Relaxed crystal structures

Ta4WB4 (Immm), relaxed in PBE:
{"group": "Immm", "cell": {"a": 3.171, "b": 3.286, "c": 20.569}, "sites": [["W", "2a", 0, 0, 0], ["Ta", "4i", 0, 0, 0.419], ["Ta", "4j", 0.5, 0, 0.294], ["B", "4i", 0, 0, 0.1192], ["B", "4j", 0.5, 0, 0.1697]]}

Ta5WB4 (P4/m), relaxed in PBE:
{"group": "P4/m", "cell": {"a": 6.165, "c": 3.29}, "sites": [["W", "1a", 0, 0, 0], ["Ta", "1c", 0.5, 0.5, 0], ["Ta", "4k", 0.1754, 0.6789, 0.5], ["B", "4j", 0.3897, 0.8904, 0]]}

Ta3WB3 (Cmcm), relaxed in PBE:
{"group": "Cmcm", "cell": {"a": 3.284, "b": 32.429, "c": 3.172}, "sites": [["Ta", "4c", 0, 0.0402, 0.25], ["Ta", "4c", 0, 0.1427, 0.25], ["Ta", "4c", 0, 0.778, 0.25], ["W", "4c", 0, 0.4086, 0.25], ["B", "4c", 0, 0.4841, 0.25], ["B", "4c", 0, 0.333, 0.25], ["B", "4c", 0, 0.699, 0.25]]}

Ta3WB3 (Cmcm), relaxed in PBE:
{"group": "Cmcm", "cell": {"a": 3.3, "b": 8.917, "c": 11.634}, "sites": [["W", "4a", 0, 0, 0], ["Ta", "4c", 0, 1.0066, 0.25], ["Ta", "8f", 0, 0.2975, 0.1083], ["B", "4c", 0, 0.7113, 0.25], ["B", "8f", 0, 0.595, 0.1176]]}

Ta9W2B8 (Immm), relaxed in PBE:
{"group": "Immm", "cell": {"a": 3.174, "b": 3.286, "c": 44.534}, "sites": [["Ta", "2a", 0, 0, 0], ["W", "4i", 0, 0, 0.4638], ["Ta", "4i", 0, 0, 0.0741], ["Ta", "4j", 0.5, 0, 0.1317], ["Ta", "4j", 0.5, 0, 0.3275], ["Ta", "4i", 0, 0, 0.2704], ["B", "4i", 0, 0, 0.4083], ["B", "4j", 0.5, 0, 0.3849], ["B", "4j", 0.5, 0, 0.1893], ["B", "4i", 0, 0, 0.2128]]}
